Relaxed point defects in SbInO4 (Cmmm)

Each is one defect in a periodic cell, named by the atoms that it adds and removes. Nearby atoms may have rearranged, and its site needn't be the most stable one. Unless it was free, the lattice is the bulk crystal's, which may come from another functional.

One O vacancy (In12O47Sb12, charge +2), loosely relaxed in r2SCAN+rVV10:
71
Lattice="6.6404 -6.9284 0 6.6404 6.9284 0 6.6404 0 9.554" pbc="T T T"
O 5.275 -3.599 0.037
O 8.009 -3.603 0.035
Sb 6.641 0.028 0.007
O 1.879 0.124 0.029
O 11.403 0.12 0.03
Sb 3.324 3.458 0.002
Sb 9.96 3.459 0.002
O 5.27 3.583 0
O 8.013 3.578 0
In 6.644 -3.278 1.59
O 3.382 -2.188 1.589
O 9.898 -2.188 1.589
O 6.645 -1.213 1.588
O 13.285 -1.078 1.588
In 3.338 -0.002 1.589
In 9.943 -0.002 1.589
O 6.64 1.293 1.589
O 3.408 2.197 1.59
O 9.881 2.197 1.59
In 6.64 3.465 1.589
O 8.01 -3.601 3.144
O 11.404 0.12 3.148
O 11.916 3.333 3.144
Sb 9.965 -3.468 3.177
O 11.911 -3.345 3.179
O 4.699 0.012 3.182
Sb 6.642 0.026 3.17
O 8.585 0.018 3.183
O 15.162 0.123 3.15
Sb 9.96 3.461 3.177
O 8.013 3.579 3.179
Sb 13.283 -0.159 3.37
O 6.645 -1.294 4.705
In 9.962 -6.909 4.776
O 10 -4.722 4.771
O 9.933 -2.184 4.75
In 9.966 0.02 4.775
O 13.281 1.194 4.848
O 6.64 1.258 4.752
O 9.929 2.207 4.771
In 6.642 3.394 4.788
In 13.283 3.41 4.762
O 9.987 4.744 4.75
O 13.286 -1.36 4.876
Sb 6.642 -0.045 6.283
O 11.898 3.462 6.35
O 8.027 -3.471 6.351
O 11.898 -3.468 6.383
Sb 9.962 -3.44 6.367
O 4.709 -0.048 6.361
O 8.576 -0.042 6.36
O 11.35 -0.046 6.371
O 15.216 -0.041 6.371
O 8.026 3.454 6.384
Sb 9.962 3.488 6.367
Sb 13.283 -0.045 6.45
O 6.639 1.196 7.883
In 13.281 3.394 7.945
O 13.285 5.567 7.855
In 13.281 -3.517 7.972
O 9.991 -2.185 7.984
O 16.571 -2.186 7.984
O 13.284 -1.294 8.027
In 9.961 0.017 7.956
In 16.606 0.016 7.957
O 13.279 1.259 7.98
O 10.001 2.205 7.961
O 16.568 2.206 7.961
Sb 13.282 6.769 9.36
O 11.339 0.014 9.549
O 15.225 0.02 9.549

One O vacancy (In12O47Sb12, charge +1, atomic moments summing to 0.7 μB), loosely relaxed in r2SCAN+rVV10:
71
Lattice="6.6404 -6.9284 0 6.6404 6.9284 0 6.6404 0 9.554" pbc="T T T"
O 5.273 -3.595 0.026
O 8.009 -3.599 0.026
Sb 6.643 0.029 0.001
O 1.934 0.093 0.018
O 11.352 0.089 0.018
Sb 3.322 3.447 0.001
Sb 9.959 3.448 0
O 8.02 3.535 -0.001
In 6.641 -3.32 1.589
O 3.383 -2.202 1.588
O 9.896 -2.201 1.588
O 6.645 -1.229 1.589
In 3.35 -0.015 1.589
In 9.934 -0.013 1.588
O 6.641 1.288 1.591
O 3.393 2.188 1.59
O 9.895 2.189 1.59
In 6.64 3.472 1.589
O 6.644 5.749 1.591
O 8.01 -3.594 3.152
Sb 9.963 -3.477 3.177
O 11.903 -3.384 3.18
O 4.708 0.008 3.185
Sb 6.642 0.024 3.179
O 8.578 0.013 3.186
O 11.358 0.09 3.158
O 15.209 0.093 3.16
O 11.914 3.339 3.153
O 8.02 3.539 3.179
Sb 9.96 3.452 3.178
Sb 13.283 -0.077 3.299
O 9.932 -2.191 4.75
O 6.645 -1.288 4.726
In 9.965 -6.917 4.776
O 9.989 -4.725 4.78
O 13.285 -1.311 4.817
In 9.962 0.011 4.775
O 6.641 1.266 4.764
O 9.938 2.203 4.781
In 6.642 3.427 4.779
In 13.282 3.426 4.769
O 9.988 4.738 4.75
O 13.282 1.232 4.852
Sb 6.643 -0.036 6.313
O 8.024 -3.447 6.36
Sb 9.961 -3.439 6.367
O 11.898 -3.445 6.372
O 4.707 -0.048 6.361
O 8.58 -0.043 6.362
O 11.348 -0.048 6.369
Sb 13.283 -0.034 6.42
O 15.219 -0.043 6.37
O 8.025 3.478 6.373
Sb 9.962 3.489 6.366
O 11.899 3.487 6.36
O 13.281 -5.689 7.873
O 9.992 2.201 7.95
O 16.577 2.201 7.95
O 13.285 5.627 7.925
In 13.281 -3.497 7.963
O 9.995 -2.193 7.984
O 16.567 -2.194 7.984
O 13.285 -1.285 8.007
In 9.966 0.007 7.956
In 16.604 0.007 7.955
O 13.28 1.27 7.967
In 13.281 3.436 7.954
Sb 6.643 -0.056 9.44
O 11.349 0.01 9.547
O 15.217 0.015 9.545
O 11.902 3.54 9.553

One Sb vacancy (In12O48Sb11, charge -5), loosely relaxed in r2SCAN+rVV10:
71
Lattice="6.6404 -6.9284 0 6.6404 6.9284 0 6.6404 0 9.554" pbc="T T T"
O 11.314 0.008 -0.001
In 6.641 -3.53 1.596
O 3.269 -2.216 1.601
O 10.012 -2.216 1.601
O 6.641 -1.29 1.594
In 3.202 -0.001 1.55
In 10.076 -0.002 1.552
O 6.64 1.287 1.596
O 3.268 2.215 1.603
O 10.013 2.215 1.602
In 6.641 3.524 1.598
O 6.651 -5.522 1.885
O 6.631 5.516 1.889
O 4.684 -0.001 3.129
O 8.596 0 3.129
Sb 13.281 -0.002 3.125
O 11.88 -3.598 3.208
Sb 9.961 -3.464 3.185
O 8.041 -3.335 3.207
Sb 6.64 -0.003 3.166
O 8.041 3.333 3.208
Sb 9.961 3.464 3.185
O 11.881 3.591 3.206
O 11.316 0.01 3.257
O 15.245 -0.01 3.256
O 6.643 -1.266 4.726
O 6.637 1.261 4.727
In 9.96 -6.926 4.775
O 9.961 -4.727 4.777
In 6.64 -3.466 4.773
O 9.959 -2.198 4.773
O 13.278 -1.263 4.824
In 9.96 0.003 4.775
O 13.284 1.263 4.824
O 9.961 2.202 4.777
In 6.64 3.462 4.775
O 9.961 4.73 4.773
O 8.04 -3.592 6.342
O 11.879 -3.325 6.342
O 4.675 -0.016 6.293
O 8.604 0.004 6.294
O 11.881 3.34 6.341
O 8.04 3.599 6.342
Sb 9.959 -3.459 6.364
Sb 6.639 -0.005 6.426
O 11.324 0 6.421
Sb 13.28 -0.001 6.385
O 15.237 0 6.422
Sb 9.961 3.469 6.364
O 13.268 -5.515 7.655
O 13.29 5.523 7.672
O 9.905 -2.214 7.95
O 16.654 -2.213 7.95
O 9.911 2.217 7.944
O 16.651 2.217 7.944
In 13.28 -3.524 7.951
O 13.281 -1.288 7.955
In 9.844 0.003 7.998
In 16.719 0.003 8
O 13.279 1.289 7.956
In 13.28 3.529 7.952
O 14.671 -3.339 9.55
Sb 9.96 -3.466 9.551
O 11.89 -3.339 9.551
O 8.607 0.016 9.551
O 11.372 -0.002 9.552
Sb 13.281 0.001 9.552
O 15.189 0.002 9.552
O 11.89 3.336 9.553
O 14.671 3.336 9.552
Sb 9.961 3.462 9.551

One In vacancy (In11O48Sb12, charge -3), loosely relaxed in r2SCAN+rVV10:
71
Lattice="6.6404 -6.9284 0 6.6404 6.9284 0 6.6404 0 9.554" pbc="T T T"
Sb 3.323 -3.429 0.029
Sb 6.647 0 0.007
Sb 13.277 0.001 0.008
Sb 3.322 3.433 0.03
O 1.863 0.008 0.058
O 4.781 -0.009 0.058
In 6.64 -3.463 1.59
O 3.325 -2.23 1.59
O 9.961 -2.161 1.59
O 6.78 -1.285 1.591
O 13.145 -1.285 1.589
In 9.961 0.001 1.59
O 6.776 1.285 1.589
O 13.145 1.286 1.592
O 3.328 2.232 1.589
O 9.963 2.164 1.59
In 6.64 3.465 1.59
O 4.781 0.001 3.123
O 15.144 -0.009 3.121
O 8.02 -3.462 3.192
Sb 9.964 -3.497 3.15
O 11.908 -3.454 3.195
Sb 6.646 0.001 3.174
O 8.596 0.004 3.224
O 11.328 0 3.224
Sb 13.278 -0.001 3.173
O 8.02 3.459 3.192
Sb 9.964 3.498 3.151
O 11.907 3.459 3.195
In 3.322 0 4.564
O 9.965 -4.725 4.773
In 6.645 -3.464 4.776
O 9.961 -2.207 4.772
O 6.708 -1.279 4.804
O 13.217 -1.28 4.805
In 9.962 0.001 4.844
O 6.706 1.281 4.804
O 13.221 1.28 4.803
O 9.963 2.207 4.773
In 6.645 3.465 4.777
O 9.964 4.726 4.774
O 4.692 -0.002 6.281
O 15.233 0.002 6.281
O 8.028 -3.465 6.367
Sb 9.964 -3.463 6.367
O 11.9 -3.463 6.367
Sb 6.642 0 6.367
Sb 13.282 0 6.366
O 8.029 3.464 6.367
Sb 9.965 3.465 6.366
O 11.901 3.464 6.367
O 8.592 0.001 6.453
O 11.333 0.002 6.452
O 13.216 -5.648 7.929
O 13.347 -1.279 7.929
In 16.601 0.001 7.89
O 13.345 1.28 7.931
O 13.22 5.65 7.931
In 13.285 -3.464 7.957
O 9.962 -2.202 7.96
O 16.602 -2.206 7.96
O 9.965 2.205 7.961
O 16.603 2.208 7.961
In 13.285 3.465 7.958
In 9.963 0.002 8.168
O 11.907 -3.472 9.539
O 14.659 -3.458 9.541
O 15.236 -0.001 9.51
O 17.968 0.001 9.51
O 11.907 3.475 9.539
O 14.659 3.459 9.542

One In vacancy (In11O48Sb12, charge -2, atomic moments summing to 0.9 μB), loosely relaxed in r2SCAN+rVV10:
71
Lattice="6.6404 -6.9284 0 6.6404 6.9284 0 6.6404 0 9.554" pbc="T T T"
Sb 3.322 -3.44 0.028
Sb 6.662 -0.002 0.012
Sb 13.262 -0.001 0.012
Sb 3.322 3.434 0.031
O 1.875 0.024 0.076
O 4.768 0.015 0.077
O 6.522 -5.645 1.595
In 6.641 -3.464 1.59
O 3.324 -2.22 1.583
O 9.962 -2.162 1.589
O 6.762 -1.283 1.587
In 9.961 0.001 1.59
O 6.76 1.283 1.593
O 3.325 2.222 1.596
O 9.963 2.164 1.591
In 6.641 3.465 1.59
O 6.522 5.646 1.586
O 4.769 -0.019 3.104
O 15.156 -0.023 3.103
Sb 9.964 3.496 3.148
O 8.019 -3.459 3.191
Sb 9.964 -3.487 3.152
O 11.908 -3.454 3.194
Sb 6.662 0.002 3.169
O 8.6 0 3.221
O 11.324 -0.003 3.221
Sb 13.263 0.001 3.169
O 8.02 3.462 3.189
O 11.907 3.462 3.191
In 3.321 0.007 4.588
O 9.964 -4.727 4.768
In 6.643 -3.467 4.774
O 9.962 -2.204 4.775
O 6.686 -1.274 4.79
O 13.241 -1.274 4.791
In 9.962 0.003 4.84
O 6.692 1.273 4.795
O 13.233 1.273 4.794
O 9.963 2.21 4.772
In 6.647 3.461 4.774
O 9.963 4.734 4.769
O 4.694 0.002 6.285
O 15.231 0.005 6.284
O 8.026 -3.465 6.367
Sb 9.964 -3.464 6.366
O 11.903 -3.463 6.367
Sb 6.642 0 6.367
O 11.335 -0.002 6.449
Sb 13.283 0 6.367
O 8.028 3.464 6.367
Sb 9.965 3.465 6.367
O 11.901 3.465 6.367
O 8.59 -0.002 6.45
O 13.239 -5.654 7.944
O 13.334 -1.272 7.939
In 16.601 -0.001 7.894
O 13.323 1.274 7.945
O 13.233 5.656 7.94
In 13.286 -3.461 7.959
O 9.963 -2.2 7.964
O 16.603 -2.208 7.961
O 9.965 2.196 7.964
O 16.604 2.206 7.958
In 13.283 3.467 7.959
In 9.963 -0.005 8.145
O 11.908 -3.471 9.541
O 14.66 -3.461 9.544
O 15.24 0.004 9.514
O 17.964 0.004 9.513
O 11.906 3.47 9.543
O 14.659 3.458 9.542

One interstitial O atom (In12O49Sb12, charge -2), loosely relaxed in r2SCAN+rVV10:
73
Lattice="6.6404 -6.9284 0 6.6404 6.9284 0 6.6404 0 9.554" pbc="T T T"
O 4.642 -0.08 0.042
O 1.902 -0.019 0.021
Sb 6.573 0.009 0.019
O 5.324 3.249 0.111
Sb 3.384 3.363 0.054
O 9.934 2.143 1.542
O 6.618 -5.681 1.577
In 6.718 -3.479 1.573
O 3.334 -2.25 1.574
O 9.984 -2.25 1.627
O 6.598 -1.28 1.61
In 3.273 -0.067 1.645
In 9.912 -0.067 1.558
O 6.616 1.246 1.625
In 6.716 3.45 1.626
O 6.601 5.648 1.594
O 3.286 2.143 1.657
O 11.966 3.26 3.089
Sb 10.024 3.361 3.146
O 8.039 -3.462 3.22
Sb 9.986 -3.474 3.23
O 11.93 -3.456 3.203
O 11.284 -0.071 3.158
Sb 6.588 -0.01 3.209
O 8.542 -0.026 3.182
Sb 13.215 0.009 3.184
O 15.154 0.025 3.214
O 4.65 0.057 3.232
O 8.063 3.458 3.211
O 10.251 4.692 4.509
O 13.089 1.279 4.724
O 10.005 -4.735 4.784
In 13.301 -3.459 4.805
O 9.963 -2.187 4.792
O 6.596 -1.277 4.781
O 13.306 -1.245 4.791
In 9.938 0.045 4.791
O 6.641 1.258 4.774
O 9.98 2.208 4.788
In 13.219 3.46 4.776
In 16.467 -0.1 4.867
Sb 9.928 -3.479 6.378
O 7.982 -3.353 6.378
O 11.885 -3.422 6.377
O 15.618 -1.475 6.378
O 8.546 -0.078 6.378
O 11.34 -0.068 6.377
Sb 6.612 0.009 6.378
O 4.689 0.067 6.378
Sb 13.287 0.06 6.378
O 15.069 0.806 6.383
O 8.003 3.074 6.376
O 11.85 3.524 6.377
Sb 9.888 3.701 6.376
In 13.3 -3.457 7.948
In 16.469 -0.102 7.891
O 13.279 -5.67 7.984
O 9.958 -2.185 7.962
O 13.31 -1.244 7.963
In 9.936 0.047 7.963
O 13.079 1.278 8.032
O 9.978 2.211 7.964
O 16.648 2.194 7.971
In 13.219 3.458 7.979
O 13.241 5.651 7.977
O 10.261 4.693 8.246
Sb 9.985 -3.474 9.524
O 14.705 -3.46 9.54
O 15.153 0.027 9.542
Sb 19.869 -0.01 9.548
O 17.931 0.054 9.526
O 14.679 3.46 9.534
O 11.931 -3.444 9.552

One interstitial O atom (In12O49Sb12, charge -1, atomic moments summing to 0.9 μB), loosely relaxed in r2SCAN+rVV10:
73
Lattice="6.6404 -6.9284 0 6.6404 6.9284 0 6.6404 0 9.554" pbc="T T T"
O 4.662 -0.077 0.028
O 1.908 -0.005 0.018
Sb 6.595 0.003 0.014
Sb 13.239 -0.008 0.003
O 5.289 3.343 0.076
Sb 3.349 3.389 0.064
O 6.617 -5.676 1.593
In 6.683 -3.478 1.582
O 3.32 -2.235 1.571
O 9.963 -2.235 1.628
O 6.616 -1.278 1.605
In 3.282 -0.052 1.629
In 9.924 -0.052 1.572
O 6.616 1.252 1.611
O 3.297 2.155 1.649
O 9.94 2.157 1.551
In 6.682 3.45 1.618
O 6.615 5.65 1.598
Sb 9.989 3.391 3.137
O 11.929 3.351 3.123
O 8.03 -3.466 3.21
Sb 9.974 -3.464 3.225
O 11.917 -3.443 3.204
O 11.301 -0.076 3.175
O 4.662 0.039 3.211
Sb 6.599 -0.008 3.201
O 8.548 -0.006 3.182
Sb 13.234 0.002 3.189
O 15.172 0.015 3.214
O 8.041 3.461 3.207
O 10.151 4.714 4.561
O 13.122 1.286 4.731
O 9.997 -4.722 4.784
In 13.289 -3.468 4.805
O 9.95 -2.187 4.793
O 6.6 -1.272 4.783
O 13.342 -1.245 4.818
In 9.933 0.022 4.787
In 16.523 -0.034 4.833
O 6.623 1.255 4.77
O 9.986 2.198 4.769
In 13.237 3.47 4.775
Sb 9.932 -3.467 6.379
O 7.988 -3.391 6.377
O 11.882 -3.418 6.378
O 15.671 -1.623 6.384
O 8.551 -0.063 6.379
Sb 6.618 0.012 6.378
O 11.33 -0.04 6.376
O 4.685 0.052 6.378
Sb 13.267 0.079 6.378
O 15.117 0.673 6.377
O 7.996 3.029 6.377
Sb 9.914 3.529 6.376
O 11.858 3.503 6.378
In 13.289 -3.468 7.95
O 13.341 -1.245 7.938
In 16.522 -0.034 7.922
O 13.261 -5.674 7.987
O 9.949 -2.185 7.962
In 9.938 0.022 7.968
O 13.122 1.286 8.025
O 9.985 2.198 7.984
O 16.636 2.204 7.97
In 13.239 3.471 7.98
O 13.24 5.656 7.974
O 16.799 -2.215 8.195
Sb 9.974 -3.465 9.527
O 14.682 -3.468 9.547
O 15.173 0.016 9.542
O 17.943 0.04 9.544
O 14.67 3.463 9.546
O 11.917 -3.442 9.551

One interstitial Sb atom (In12O48Sb13, charge +5), loosely relaxed in r2SCAN+rVV10:
73
Lattice="6.6404 -6.9284 0 6.6404 6.9284 0 6.6404 0 9.554" pbc="T T T"
Sb 6.715 -6.715 0.037
O 7.903 -3.571 0.018
O 4.618 -0.142 0.004
Sb 6.525 -0.066 0.03
O 1.97 0.264 0.012
Sb 9.799 -3.561 0.079
Sb 3.305 -3.399 0.063
O 8.005 3.415 0.079
O 6.525 1.281 1.535
O 6.604 5.761 1.493
In 6.555 -3.405 1.631
O 3.212 -2.164 1.615
O 9.841 -2.192 1.551
O 6.701 -1.255 1.601
In 3.292 -0.001 1.626
In 9.921 -0.001 1.607
O 13.097 1.354 1.612
O 3.358 2.184 1.629
O 9.994 2.195 1.579
In 6.56 3.529 1.592
O 11.825 -3.337 3.147
O 7.961 -3.507 3.201
Sb 9.892 -3.449 3.193
O 4.669 -0.075 3.213
O 11.309 -0.077 3.157
Sb 6.59 0.048 3.178
Sb 13.231 0.048 3.191
O 8.516 0.091 3.175
O 15.157 0.092 3.19
O 7.963 3.428 3.165
Sb 9.895 3.481 3.173
O 11.827 3.593 3.222
In 13.198 -3.405 4.734
In 9.929 -0.001 4.741
O 9.999 2.182 4.735
O 9.995 -4.734 4.788
O 9.849 -2.165 4.751
O 13.346 -1.256 4.767
In 16.557 -0.001 4.76
O 13.167 1.28 4.835
O 6.459 1.355 4.757
In 13.203 3.526 4.777
O 9.845 4.735 4.817
O 6.607 -1.167 4.877
O 8.006 -3.511 6.291
Sb 9.948 -3.398 6.303
Sb 13.165 -0.07 6.34
Sb 6.717 0.215 6.332
O 7.905 3.36 6.35
Sb 9.801 3.364 6.286
O 11.851 -3.385 6.368
O 11.258 -0.148 6.363
O 15.179 0.167 6.429
O 8.613 0.269 6.358
O 11.821 3.58 6.483
O 11.212 6.82 6.585
O 13.122 -5.564 7.961
In 13.209 -3.398 7.96
O 9.823 -2.249 7.96
O 16.279 -2.005 7.96
O 13.354 -1.273 7.962
O 6.944 -1.103 7.962
In 9.927 -0.027 7.961
Sb 16.363 0.211 7.961
O 13.078 1.134 7.961
O 16.521 2.162 7.962
O 9.942 2.279 7.96
In 13.598 3.055 7.961
In 11.704 5.081 7.958
O 17.854 -0.107 9.336
O 11.819 3.584 9.439
O 15.18 0.167 9.494
O 11.85 -3.385 9.552

One interstitial Sb atom (In12O48Sb13, charge +3), loosely relaxed in r2SCAN+rVV10:
73
Lattice="6.6404 -6.9284 0 6.6404 6.9284 0 6.6404 0 9.554" pbc="T T T"
Sb 3.172 -3.284 0.031
O 1.981 -0.208 0.038
Sb 6.488 0.003 0.037
O 4.602 0.183 0.01
O 7.9 3.702 0.03
O 7.998 -3.383 0.066
O 8.43 -0.332 0.063
Sb 3.293 3.372 0.066
Sb 6.729 6.763 0.074
O 9.797 2.236 1.505
O 6.753 -5.732 1.588
O 9.829 -4.768 1.633
In 6.557 -3.542 1.585
O 3.404 -2.155 1.627
O 10.035 -2.224 1.59
O 6.411 -1.306 1.578
In 9.965 0.017 1.576
O 6.696 1.245 1.579
In 6.555 3.414 1.627
In 3.294 0.013 1.661
O 6.525 5.587 1.659
O 8.55 -0.127 3.12
O 11.328 0.135 3.147
O 11.823 3.288 3.148
O 11.823 -3.638 3.22
Sb 9.893 -3.48 3.2
O 7.967 -3.398 3.172
O 15.191 -0.129 3.249
Sb 6.617 -0.037 3.165
Sb 13.258 -0.038 3.204
O 4.687 0.135 3.219
Sb 9.892 3.449 3.17
O 7.967 3.534 3.195
O 10.044 -2.154 4.742
O 6.528 -1.341 4.708
In 9.935 0.013 4.706
O 9.827 2.16 4.734
In 13.195 3.415 4.739
In 9.966 -6.91 4.793
In 13.197 -3.541 4.783
O 13.047 -1.306 4.79
O 6.747 1.198 4.781
O 13.338 1.246 4.789
O 10.039 4.705 4.779
O 9.799 -4.694 4.863
Sb 9.813 -3.284 6.336
O 7.901 -3.227 6.337
O 15.068 -0.329 6.303
Sb 6.73 -0.165 6.293
O 8.621 -0.205 6.33
Sb 13.127 0.004 6.331
Sb 9.934 3.371 6.301
O 7.999 3.545 6.302
O 4.776 0.108 6.398
O 11.242 0.184 6.358
O 11.846 3.335 6.38
O 11.804 -3.682 6.504
In 11.477 -5.324 7.962
In 13.472 -3.254 7.96
O 16.536 -2.277 7.961
O 10.013 -2.091 7.961
O 13.08 -1.227 7.96
Sb 16.149 -0.347 7.96
In 9.906 0.061 7.961
O 6.859 1.208 7.963
O 13.395 1.221 7.961
O 9.788 2.204 7.961
O 16.222 2.385 7.96
In 13.231 3.412 7.96
O 13.203 5.621 7.96
O 11.804 -3.68 9.418
O 18.055 0.106 9.523
O 11.846 3.335 9.541

One interstitial Sb atom (In12O48Sb13, charge +4, atomic moments summing to 0.9 μB), loosely relaxed in r2SCAN+rVV10:
73
Lattice="6.6404 -6.9284 0 6.6404 6.9284 0 6.6404 0 9.554" pbc="T T T"
O 1.97 -0.245 0.024
Sb 6.517 0.06 0.031
O 4.614 0.154 0.006
O 5.208 3.372 -0.001
O 7.898 3.606 0.023
Sb 6.714 6.733 0.046
O 8.006 -3.415 0.073
Sb 3.302 3.372 0.068
Sb 9.798 3.581 0.056
O 6.632 -5.751 1.527
O 6.506 -1.285 1.541
O 9.836 2.204 1.535
In 6.559 -3.528 1.587
O 3.367 -2.179 1.624
O 10.001 -2.208 1.582
O 13.114 -1.346 1.63
In 3.292 -0.006 1.635
In 9.93 0.005 1.601
O 6.697 1.26 1.598
O 3.208 2.153 1.628
In 6.552 3.414 1.634
O 11.825 3.326 3.145
O 11.826 -3.6 3.224
Sb 9.895 -3.481 3.184
O 7.964 -3.421 3.166
O 8.525 -0.098 3.161
O 15.165 -0.1 3.206
Sb 6.596 -0.041 3.168
Sb 13.236 -0.042 3.199
O 4.67 0.082 3.213
O 11.311 0.082 3.155
Sb 9.894 3.447 3.182
O 7.964 3.51 3.2
O 10.008 -2.178 4.743
O 6.478 -1.346 4.736
In 9.931 -0.005 4.732
O 9.847 2.154 4.738
In 13.195 3.413 4.733
O 9.836 -4.725 4.831
In 13.203 -3.527 4.78
O 13.145 -1.285 4.827
In 16.568 0.005 4.766
O 6.628 1.178 4.844
O 13.341 1.259 4.772
O 10.001 4.72 4.787
O 7.897 -3.319 6.344
Sb 9.798 -3.346 6.311
Sb 6.715 -0.197 6.322
O 8.611 -0.244 6.345
Sb 13.157 0.061 6.339
Sb 9.944 3.371 6.299
O 8.008 3.514 6.296
O 15.162 -0.182 6.408
O 11.255 0.154 6.362
O 11.85 3.372 6.369
O 11.825 -3.598 6.493
O 11.244 -6.838 6.563
In 11.652 -5.133 7.957
In 13.56 -3.103 7.96
O 9.955 -2.205 7.961
O 16.533 -2.221 7.963
O 13.102 -1.15 7.962
Sb 16.339 -0.288 7.961
In 9.918 0.027 7.961
O 6.924 1.14 7.963
O 13.354 1.271 7.962
O 16.266 2.146 7.958
O 9.822 2.218 7.96
In 13.212 3.408 7.961
O 13.142 5.577 7.961
O 11.823 -3.601 9.428
O 17.884 0.092 9.358
O 15.163 -0.183 9.515

One interstitial In atom (In13O48Sb12, charge +3), relaxed in r2SCAN+rVV10:
73
Lattice="6.6404 -6.9284 0 6.6404 6.9284 0 6.6404 0 9.554" pbc="T T T"
O 1.962 -0.132 0.022
O 8.477 0.013 0.007
O 11.381 -0.013 0.005
O 4.617 0.127 0.022
O 5.292 3.184 0.035
Sb 3.386 3.329 0.041
Sb 9.831 3.598 0.04
O 7.925 3.746 0.036
Sb 6.515 0.127 0.066
Sb 6.704 6.799 0.066
In 6.608 -3.465 1.538
In 9.928 0 1.545
O 6.741 -5.68 1.556
O 9.802 -4.771 1.619
O 3.418 -2.159 1.619
O 10.083 -2.239 1.552
O 6.478 -1.249 1.556
O 6.67 1.305 1.648
O 9.776 2.239 1.552
O 6.549 5.623 1.649
In 3.289 -0.001 1.663
In 6.608 3.464 1.662
O 7.998 -3.332 3.122
O 8.542 -0.117 3.131
O 11.317 0.116 3.129
O 11.86 3.33 3.123
O 11.861 -3.596 3.247
Sb 9.929 -3.464 3.184
O 15.182 -0.117 3.239
Sb 6.609 0 3.184
Sb 13.25 0 3.185
O 4.677 0.119 3.237
Sb 9.929 3.464 3.186
O 7.998 3.598 3.245
In 6.61 -3.463 4.705
O 10.059 -2.158 4.75
O 6.548 -1.305 4.719
In 9.932 0 4.705
O 13.309 1.307 4.719
O 9.8 2.157 4.749
O 9.777 -4.689 4.816
In 13.252 -3.463 4.83
O 13.116 -1.249 4.812
In 16.572 0.001 4.823
O 6.742 1.249 4.812
O 10.085 4.69 4.816
Sb 9.832 -3.329 6.328
O 7.926 -3.183 6.332
Sb 6.706 -0.127 6.302
O 8.603 -0.132 6.345
O 11.258 0.133 6.346
Sb 13.155 0.13 6.302
O 11.934 3.182 6.332
Sb 10.029 3.329 6.326
O 4.743 -0.012 6.363
O 15.118 0.018 6.36
O 11.78 -3.786 6.466
O 14.724 -3.139 6.464
In 11.142 -5.706 7.96
O 13.306 -5.696 7.96
In 13.253 -3.462 7.96
O 10.074 -2.139 7.961
O 13.2 -1.23 7.959
In 15.367 -1.21 7.958
In 9.931 0.001 7.961
O 13.259 1.282 7.962
O 9.783 2.14 7.96
O 16.156 2.36 7.961
In 13.251 3.464 7.961
O 10.343 4.566 7.961
O 13.242 5.646 7.96
O 11.779 -3.786 9.455
O 14.721 -3.144 9.459

O in place of one Sb atom (In12O49Sb11, charge +1, atomic moments summing to 1.6 μB), loosely relaxed in r2SCAN+rVV10:
72
Lattice="6.6404 -6.9284 0 6.6404 6.9284 0 6.6404 0 9.554" pbc="T T T"
Sb 3.315 -3.456 0
O 4.631 -0.006 0.001
O 8.538 0.025 0.01
Sb 3.325 3.452 0.003
O 1.832 0.378 0.167
O 7.15 -6.588 0.451
O 6.813 -5.716 1.554
In 6.648 -3.41 1.568
O 3.303 -2.194 1.592
O 9.943 -2.2 1.584
O 6.605 -1.255 1.562
In 9.983 -0.01 1.575
O 6.579 1.275 1.569
O 3.355 2.196 1.605
O 9.995 2.182 1.556
In 6.641 3.476 1.589
In 3.376 -0.005 1.671
O 6.621 5.556 1.807
Sb 6.654 0.006 3.142
O 8.018 -3.492 3.164
Sb 9.962 -3.47 3.188
O 11.893 -3.466 3.202
Sb 13.283 -0.102 3.238
O 4.724 -0.016 3.232
O 8.585 0.018 3.154
O 15.229 -0.002 3.204
O 11.351 0.089 3.177
O 8.04 3.369 3.182
Sb 9.967 3.431 3.177
O 11.911 3.4 3.152
O 6.677 -1.284 4.7
O 6.636 1.264 4.729
O 9.962 -4.732 4.791
O 9.935 -2.185 4.773
O 13.27 -1.308 4.841
In 9.951 0.006 4.759
In 16.577 -0.01 4.793
O 13.29 1.236 4.776
O 9.963 2.182 4.786
In 6.654 3.447 4.771
In 13.28 3.437 4.763
O 9.972 4.714 4.757
Sb 6.612 -0.021 6.255
O 8.015 -3.47 6.368
Sb 9.95 -3.452 6.364
O 11.89 -3.447 6.371
O 4.684 -0.097 6.372
O 8.55 0.016 6.399
O 11.321 -0.012 6.357
Sb 13.255 -0.002 6.373
O 15.192 -0.002 6.379
O 11.899 3.449 6.36
O 8.031 3.473 6.368
Sb 9.966 3.463 6.362
O 13.025 -5.576 7.708
O 6.806 -1.3 7.784
In 9.96 0.007 7.943
In 13.292 -3.406 7.955
O 9.915 -2.168 7.972
O 16.595 -2.21 7.966
O 13.245 -1.248 7.973
In 16.543 0.007 7.959
O 13.229 1.263 7.959
O 9.948 2.177 7.963
O 16.624 2.205 7.958
In 13.27 3.421 7.962
O 14.664 -3.495 9.542
O 11.899 -3.441 9.542
O 17.991 -0.246 9.488
Sb 13.243 0.017 9.546
O 14.663 3.443 9.542
O 11.897 3.473 9.542
